Relaxed structures: Pnma CaZrO3(010) on Pca21 Bi2MoO6(110)

3 cells of CaZrO3(010) on 1 of Bi2MoO6(110), with [001] along [001]; the film is strained by −1.2% and −1.8% in the plane and +1.1% along its normal. The learned potential PET-MAD placed the film on the substrate, for up to three pairs of terminations. DFT then relaxed up to 6 Å on each side of the interface, with the rest of the substrate held and the rest of the film rigid, and the same atoms of each slab alone.

The interface (32 Bi, 30 Ca, 16 Mo, 186 O and 30 Zr atoms), relaxed in r2SCAN+rVV10:
294
Lattice="5.4732 0 0 0 17.0845 0 0 0 56" pbc="T T F"
O 0.697 9.064 7.615
O 3.95 1.252 7.956
O 3.897 10.589 8.123
Bi 2.597 7.65 8.206
Bi 2.861 15.904 8.275
O 0.594 2.971 8.425
O 0.784 16.944 8.662
Mo 5.38 1.454 8.924
O 1.363 6.086 8.851
Mo 5.331 9.983 8.88
O 4.263 14.313 8.913
O 1.613 14.321 9.004
O 3.959 6.139 9.074
Bi 2.696 4.416 9.586
O 0.618 11.402 9.676
Bi 2.899 12.709 9.782
O 1.978 8.911 9.873
O 4.657 8.853 10.124
O 1.846 1.679 10.344
O 3.302 16.394 10.316
Bi 0.114 15.009 10.452
O 4.658 1.554 10.589
Bi 5.405 6.489 10.671
O 4.232 4.694 11.398
O 1.545 4.79 11.37
Mo 2.803 0.761 11.461
O 3.235 7.248 11.515
Mo 2.844 9.025 11.492
O 1.617 13.361 11.539
O 4.356 13.387 11.454
O 3.429 10.749 11.565
Bi 0.113 11.794 12.302
O 1.579 17.007 12.422
Bi 5.464 3.138 12.476
O 3.255 2.133 12.581
O 1.462 9.11 12.581
O 4.285 16.804 12.941
Bi 2.745 5.552 13.101
O 0.512 6.678 13.187
O 4.203 8.818 13.213
Bi 2.813 14.094 13.299
O 0.602 14.977 13.816
O 1.545 3.982 14.059
Mo 0.102 8.211 14.149
O 1.613 12.45 14.129
O 4.35 12.475 14.054
Mo 0.102 16.736 14.143
O 4.282 3.95 14.155
O 0.512 1.454 14.309
Bi 2.755 2.344 14.883
O 0.602 9.807 14.957
O 2.032 7.604 15.086
Bi 2.813 10.823 15.082
O 2.032 16.649 15.256
O 4.769 7.452 15.538
Bi 0.076 13.278 15.712
O 4.769 16.496 15.708
O 3.339 14.294 15.837
Bi 0.018 4.673 15.911
O 3.249 5.562 16.484
O 1.545 3.067 16.639
Mo 2.839 15.89 16.645
O 4.282 3.034 16.735
Mo 2.839 7.365 16.651
O 1.613 11.626 16.74
O 4.35 11.651 16.665
O 3.339 9.124 16.977
Bi 0.076 10.007 17.495
O 3.249 0.339 17.607
O 1.467 15.283 17.581
Bi 0.018 1.394 17.691
O 1.467 7.279 17.763
O 4.203 15.068 18.217
Bi 2.755 3.869 18.288
O 0.512 4.924 18.373
O 4.203 7.063 18.399
Bi 2.813 12.34 18.485
O 0.602 13.223 19.002
O 1.545 2.228 19.245
O 4.35 10.721 19.24
O 4.282 2.196 19.341
Mo 0.102 6.457 19.334
O 1.613 10.696 19.315
Mo 0.102 14.982 19.328
O 0.512 16.785 19.495
Bi 2.755 0.59 20.069
O 0.602 8.053 20.143
O 2.032 5.85 20.271
Bi 2.813 9.069 20.268
O 2.032 14.895 20.441
O 4.769 5.697 20.724
Bi 0.076 11.524 20.897
O 4.769 14.742 20.894
O 3.339 12.54 21.022
Bi 0.018 2.919 21.097
O 3.249 3.808 21.67
O 1.545 1.313 21.825
Mo 2.839 5.611 21.837
Mo 2.839 14.135 21.831
O 4.282 1.28 21.921
O 1.613 9.872 21.925
O 4.35 9.897 21.851
O 3.339 7.37 22.163
Bi 0.069 8.233 22.677
O 1.456 13.547 22.756
O 3.28 15.655 22.813
O 1.463 5.507 22.918
Bi 5.396 16.738 22.962
O 4.188 13.243 23.32
Bi 2.714 2.142 23.465
O 0.502 3.166 23.508
O 4.218 5.33 23.582
Bi 2.835 10.559 23.627
O 0.648 11.49 24.229
O 4.393 8.953 24.442
Mo 0.107 4.673 24.496
O 1.666 8.934 24.509
Mo 0.052 13.232 24.466
O 4.231 0.501 24.627
O 1.491 0.57 24.663
O 0.38 15.034 24.656
O 0.733 6.225 25.287
Bi 2.663 15.978 25.442
O 2.062 3.818 25.476
Bi 2.92 7.382 25.544
O 1.956 13.254 25.637
O 4.763 3.958 25.873
O 4.651 13.027 25.993
Bi 0.188 9.701 26.114
O 3.411 10.773 26.24
Bi 5.47 1.007 26.436
Mo 2.705 12.281 26.905
O 4.156 16.461 27.046
Mo 2.816 3.898 27.087
O 1.687 8.142 27.159
O 4.427 8.109 27.157
O 1.353 16.454 27.298
O 3.284 5.626 27.406
O 3.615 2.347 27.573
Bi 0.301 6.552 27.687
O 1.35 11.545 27.741
Bi 5.304 14.825 27.873
O 1.412 3.814 28.12
O 3.319 13.442 28.153
Ca 3.573 8.092 29.538
O 0.336 7.23 29.754
O 4.77 15.694 29.775
Ca 1.516 16.607 29.774
O 0.635 1.546 29.931
Ca 4.004 2.212 29.877
O 4.387 4.398 29.909
O 4.363 10.199 29.876
Ca 1.008 10.866 29.942
O 0.579 13.104 29.946
Ca 1.079 4.833 30.15
Ca 3.897 13.403 30.307
O 2.745 6.429 31.187
O 2.131 9.233 31.196
O 2.923 0.697 31.272
O 2.322 14.969 31.297
O 2.212 3.554 31.552
O 2.709 12.032 31.551
Zr 3.859 4.756 31.805
Zr 1.098 7.549 31.803
Zr 3.841 10.314 31.829
Zr 1.165 1.817 31.855
Zr 1.149 13.32 31.866
Zr 3.986 16.114 31.867
O 4.976 2.968 32.303
O 0.125 5.784 32.286
O 0.005 11.541 32.27
O 0.173 0.074 32.4
O 4.924 8.649 32.382
O 4.898 14.332 32.382
O 1.717 7.784 33.813
O 3.341 16.349 33.837
Ca 3.992 1.583 33.889
O 1.762 2.045 33.911
Ca 1.082 4.364 33.865
O 3.302 4.979 33.889
Ca 3.957 7.252 33.931
Ca 1.029 10.105 33.857
O 3.277 10.572 33.905
Ca 3.956 12.875 33.904
O 1.756 13.524 33.906
Ca 1.116 15.8 33.965
O 0.097 0.136 35.427
O 4.954 2.982 35.429
O 0.097 5.831 35.427
O 4.954 8.677 35.429
O 0.097 11.526 35.427
O 4.954 14.372 35.429
Zr 1.158 1.855 35.895
Zr 3.895 4.703 35.895
Zr 1.158 7.55 35.895
Zr 3.895 10.398 35.895
Zr 1.158 13.245 35.895
Zr 3.895 16.093 35.895
O 2.833 0.728 36.363
O 2.218 3.576 36.361
O 2.833 6.423 36.363
O 2.218 9.271 36.361
O 2.833 12.117 36.363
O 2.218 14.966 36.361
O 0.579 1.61 37.916
Ca 3.812 2.152 37.916
O 4.474 4.458 37.916
Ca 1.24 4.999 37.916
O 0.579 7.305 37.916
Ca 3.812 7.847 37.916
O 4.474 10.153 37.916
Ca 1.24 10.694 37.916
O 0.579 13 37.916
Ca 3.812 13.541 37.916
O 4.474 15.848 37.916
Ca 1.24 16.389 37.916
O 2.835 0.728 39.469
O 2.221 3.575 39.469
O 2.835 6.423 39.469
O 2.221 9.27 39.469
O 2.835 12.118 39.469
O 2.221 14.964 39.469
Zr 1.159 1.856 39.937
Zr 3.895 4.704 39.937
Zr 1.159 7.551 39.937
Zr 3.895 10.399 39.937
Zr 1.159 13.246 39.937
Zr 3.895 16.094 39.937
O 0.099 0.136 40.406
O 4.957 2.983 40.407
O 0.099 5.831 40.406
O 4.957 8.678 40.407
O 0.099 11.525 40.406
O 4.957 14.373 40.407
Ca 3.977 1.56 41.959
O 1.738 2.101 41.959
Ca 1.078 4.408 41.959
O 3.316 4.949 41.958
Ca 3.977 7.255 41.959
O 1.738 7.796 41.959
Ca 1.078 10.103 41.959
O 3.316 10.644 41.958
Ca 3.977 12.95 41.959
O 1.738 13.491 41.959
Ca 1.078 15.797 41.959
O 3.316 16.339 41.958
O 0.097 0.136 43.512
O 4.954 2.982 43.514
O 0.097 5.831 43.512
O 4.954 8.677 43.514
O 0.097 11.526 43.512
O 4.954 14.372 43.514
Zr 1.161 1.849 43.968
Zr 3.893 4.697 43.969
Zr 1.161 7.544 43.968
Zr 3.893 10.392 43.969
Zr 1.161 13.239 43.968
Zr 3.893 16.087 43.969
O 2.828 0.722 44.465
O 2.225 3.57 44.465
O 2.828 6.417 44.465
O 2.225 9.265 44.465
O 2.828 12.112 44.465
O 2.225 14.96 44.465
O 0.544 1.63 45.992
O 4.51 4.478 45.992
O 0.544 7.325 45.992
O 4.51 10.173 45.992
O 0.544 13.02 45.992
O 4.51 15.868 45.992
Ca 3.747 2.136 46.093
Ca 1.306 4.983 46.094
Ca 3.747 7.831 46.093
Ca 1.306 10.678 46.094
Ca 3.747 13.526 46.093
Ca 1.306 16.372 46.094
O 2.749 0.607 47.547
O 2.307 3.454 47.548
O 2.749 6.301 47.547
O 2.307 9.149 47.548
O 2.749 11.996 47.547
O 2.307 14.844 47.548
Zr 1.032 1.878 47.921
Zr 4.023 4.725 47.922
Zr 1.032 7.573 47.921
Zr 4.023 10.42 47.922
Zr 1.032 13.268 47.921
Zr 4.023 16.115 47.922
O 0.159 0.084 48.382
O 4.897 2.931 48.382
O 0.159 5.779 48.382
O 4.897 8.626 48.382
O 0.159 11.473 48.382
O 4.897 14.321 48.382

The strained slab of Pnma CaZrO3(010) alone (30 Ca, 90 O and 30 Zr atoms), relaxed in r2SCAN+rVV10:
150
Lattice="5.4732 0 0 0 17.0845 0 0 0 32" pbc="T T F"
O 0.689 1.556 6.746
O 4.426 4.403 6.746
O 0.693 7.247 6.746
O 4.426 10.093 6.746
O 0.689 12.941 6.746
O 4.429 15.791 6.746
Ca 4.046 2.178 6.897
Ca 1.07 5.022 6.897
Ca 4.049 7.868 6.897
Ca 1.069 10.717 6.897
Ca 4.047 13.567 6.897
Ca 1.072 16.416 6.897
O 2.93 0.757 8.29
O 2.186 3.605 8.293
O 2.935 6.455 8.297
O 2.184 9.301 8.295
O 2.932 12.148 8.293
O 2.187 14.994 8.29
Zr 1.211 1.84 8.711
Zr 3.906 4.688 8.713
Zr 1.212 7.534 8.712
Zr 3.905 10.381 8.711
Zr 1.212 13.229 8.71
Zr 3.906 16.077 8.711
O 0.19 0.035 9.131
O 4.927 2.883 9.131
O 0.192 5.729 9.131
O 4.928 8.577 9.131
O 0.189 11.425 9.131
O 4.928 14.273 9.132
Ca 3.999 1.522 10.762
O 1.767 2.066 10.759
Ca 1.118 4.369 10.763
O 3.35 4.913 10.759
Ca 3.999 7.217 10.761
O 1.766 7.76 10.759
Ca 1.118 10.064 10.761
O 3.35 10.607 10.758
Ca 4 12.911 10.761
O 1.766 13.455 10.758
Ca 1.117 15.758 10.762
O 3.35 16.303 10.758
O 0.129 0.11 12.301
O 4.986 2.956 12.303
O 0.129 5.805 12.301
O 4.986 8.651 12.303
O 0.129 11.5 12.301
O 4.986 14.346 12.303
Zr 1.19 1.829 12.769
Zr 3.926 4.677 12.769
Zr 1.19 7.524 12.769
Zr 3.926 10.372 12.769
Zr 1.19 13.219 12.769
Zr 3.926 16.067 12.769
O 2.865 0.702 13.237
O 2.25 3.55 13.236
O 2.865 6.397 13.237
O 2.25 9.245 13.236
O 2.865 12.091 13.237
O 2.25 14.94 13.236
O 0.611 1.584 14.791
Ca 3.844 2.126 14.79
O 4.506 4.432 14.79
Ca 1.272 4.973 14.79
O 0.611 7.279 14.791
Ca 3.844 7.821 14.79
O 4.506 10.127 14.79
Ca 1.272 10.668 14.79
O 0.611 12.974 14.791
Ca 3.844 13.515 14.79
O 4.506 15.822 14.79
Ca 1.272 16.363 14.79
O 2.866 0.702 16.344
O 2.253 3.549 16.343
O 2.866 6.397 16.344
O 2.253 9.244 16.343
O 2.866 12.092 16.344
O 2.253 14.938 16.343
Zr 1.191 1.83 16.811
Zr 3.927 4.678 16.811
Zr 1.191 7.525 16.811
Zr 3.927 10.373 16.811
Zr 1.191 13.219 16.811
Zr 3.927 16.067 16.811
O 0.131 0.11 17.28
O 4.988 2.957 17.281
O 0.131 5.804 17.28
O 4.988 8.652 17.281
O 0.131 11.499 17.28
O 4.988 14.347 17.281
Ca 4.009 1.534 18.833
O 1.77 2.075 18.833
Ca 1.11 4.382 18.833
O 3.347 4.923 18.833
Ca 4.009 7.229 18.833
O 1.77 7.77 18.833
Ca 1.11 10.076 18.833
O 3.347 10.618 18.833
Ca 4.009 12.924 18.833
O 1.77 13.465 18.833
Ca 1.11 15.771 18.833
O 3.347 16.313 18.833
O 0.129 0.11 20.386
O 4.986 2.956 20.388
O 0.129 5.805 20.386
O 4.986 8.651 20.388
O 0.129 11.5 20.386
O 4.986 14.346 20.388
Zr 1.193 1.823 20.842
Zr 3.924 4.671 20.843
Zr 1.193 7.518 20.842
Zr 3.924 10.366 20.843
Zr 1.193 13.213 20.842
Zr 3.924 16.061 20.843
O 2.859 0.696 21.339
O 2.257 3.544 21.339
O 2.859 6.391 21.339
O 2.257 9.239 21.339
O 2.859 12.086 21.339
O 2.257 14.934 21.339
O 0.576 1.604 22.867
O 4.542 4.452 22.867
O 0.576 7.299 22.867
O 4.542 10.147 22.867
O 0.576 12.993 22.867
O 4.542 15.842 22.867
Ca 3.779 2.11 22.968
Ca 1.338 4.957 22.968
Ca 3.779 7.805 22.968
Ca 1.338 10.652 22.968
Ca 3.779 13.5 22.968
Ca 1.338 16.346 22.968
O 2.781 0.581 24.422
O 2.338 3.428 24.422
O 2.781 6.275 24.422
O 2.338 9.123 24.422
O 2.781 11.97 24.422
O 2.338 14.818 24.422
Zr 1.064 1.852 24.795
Zr 4.054 4.699 24.796
Zr 1.064 7.547 24.795
Zr 4.054 10.394 24.796
Zr 1.064 13.242 24.795
Zr 4.054 16.089 24.796
O 0.19 0.058 25.256
O 4.928 2.905 25.257
O 0.19 5.752 25.256
O 4.928 8.6 25.257
O 0.19 11.447 25.256
O 4.928 14.295 25.257
